Relaxed structures: In0.875Ga0.125As/In0.25Al0.75As0.5625Sb0.4375 on In0.625Al0.375As(001)

Each layer is strained to the substrate's lattice, and an alloy is one quasirandom cell.

Bulk In0.25Al0.75As0.5625Sb0.4375, strained in its (001) plane (12 Al, 9 As, 4 In and 7 Sb atoms), relaxed in r2SCAN+rVV10:
32
Lattice="8.3835 0 0 0 8.3835 0 0 0 12.0355" pbc="T T T"
In 4.314 0.108 0.72
Al 4.24 4.112 0.815
In 8.25 8.37 0.845
Al 8.355 4.195 0.935
As 2.129 4.236 2.202
As 6.268 4.156 2.297
Sb 2.134 8.314 2.39
As 6.234 0.029 2.492
Al 6.202 6.239 3.689
Al 6.282 2.138 3.786
Al 2.207 6.117 3.802
In 2.069 2.221 3.913
As 4.252 6.146 5.179
As 8.217 2.121 5.33
As 4.327 2.208 5.255
Sb 8.349 6.264 5.261
Al 4.328 4.191 6.675
In 4.279 8.358 6.656
Al 8.254 0.107 6.767
Al 8.241 4.092 6.781
Sb 2.126 4.154 8.161
As 6.249 4.173 8.208
As 6.333 0.035 8.315
Sb 2.034 0.052 8.295
Al 6.296 6.252 9.557
Al 6.207 2.155 9.678
Al 2.08 6.249 9.748
Al 2.224 2.154 9.876
As 4.272 2.235 11.233
Sb 4.255 6.197 11.212
Sb 8.312 6.166 11.238
Sb 8.35 2.207 11.256

A superlattice of the two layers (17 Al, 39 As, 3 Ga, 28 In and 9 Sb atoms), relaxed in r2SCAN:
96
Lattice="8.3835 0 0 0 8.3835 0 0 0 36.4865" pbc="T T T"
In 4.198 8.358 0.631
In 8.376 0.045 0.688
Ga 4.232 4.183 0.717
In 8.35 4.141 0.791
As 2.111 0.021 2.223
As 2.213 4.16 2.17
As 6.171 4.19 2.235
As 6.272 8.373 2.234
In 2.113 6.269 3.744
In 2.137 2.105 3.822
In 6.251 2.088 3.797
In 6.269 6.284 3.796
As 0.011 6.28 5.319
As 4.212 2.088 5.422
As 8.368 2.098 5.352
As 4.179 6.291 5.352
In 4.215 4.219 6.94
In 8.359 4.208 6.916
In 4.21 8.353 6.948
In 8.362 8.363 6.926
As 2.099 0.001 8.468
As 2.09 4.193 8.451
As 6.293 4.294 8.545
As 6.279 8.283 8.56
In 2.119 2.105 10.015
In 6.272 2.106 10.015
In 2.115 6.281 10.015
Ga 6.276 6.28 10.021
As 8.291 6.312 11.441
As 0.006 2.074 11.537
As 4.288 6.217 11.526
As 4.193 2.177 11.616
In 0.001 4.221 13.005
Ga 4.21 4.215 13
In 4.214 8.368 13.081
In 8.364 8.358 13.088
As 6.196 4.196 14.445
As 2.202 4.231 14.453
As 2.099 8.367 14.64
As 6.287 0.006 14.679
In 2.109 2.168 16.099
In 6.283 2.191 16.121
In 6.261 6.204 16.111
In 2.126 6.233 16.159
As 0.003 2.236 17.692
As 4.195 2.247 17.696
As 4.221 6.175 17.739
As 8.358 6.151 17.673
In 4.281 0.038 19.099
In 8.288 8.375 19.088
Al 4.206 4.193 19.197
Al 8.372 4.208 19.176
As 2.09 4.263 20.544
As 6.298 4.174 20.588
Sb 2.097 8.307 20.744
As 6.281 0.023 20.774
Al 6.231 6.242 22
Al 6.293 2.144 22.076
In 2.061 2.237 22.232
Al 2.178 6.117 22.157
As 4.261 6.149 23.483
As 8.21 2.123 23.65
As 4.335 2.208 23.556
Sb 8.337 6.266 23.62
Al 4.33 4.19 24.989
In 4.277 8.36 24.972
Al 8.25 0.116 25.097
Al 8.235 4.084 25.113
Sb 2.125 4.151 26.489
As 6.246 4.167 26.535
As 6.331 0.035 26.638
Sb 2.031 0.052 26.621
Al 6.3 6.251 27.88
Al 6.212 2.15 28.005
Al 2.07 6.249 28.08
Al 2.215 2.151 28.208
As 4.276 2.228 29.543
Sb 4.257 6.195 29.524
Sb 8.342 2.195 29.608
Sb 8.303 6.17 29.585
In 4.323 0.106 31.066
Al 4.246 4.104 31.152
Al 8.339 4.192 31.317
In 8.231 8.364 31.26
As 2.152 4.224 32.529
As 6.234 4.15 32.681
Sb 2.161 8.308 32.748
As 6.192 0.027 32.903
Al 2.268 6.092 34.129
Al 6.144 6.222 34.096
Al 6.244 2.149 34.207
In 2.109 2.228 34.257
Sb 0.009 6.232 35.485
As 8.256 2.14 35.62
As 4.213 6.128 35.646
As 4.293 2.22 35.724
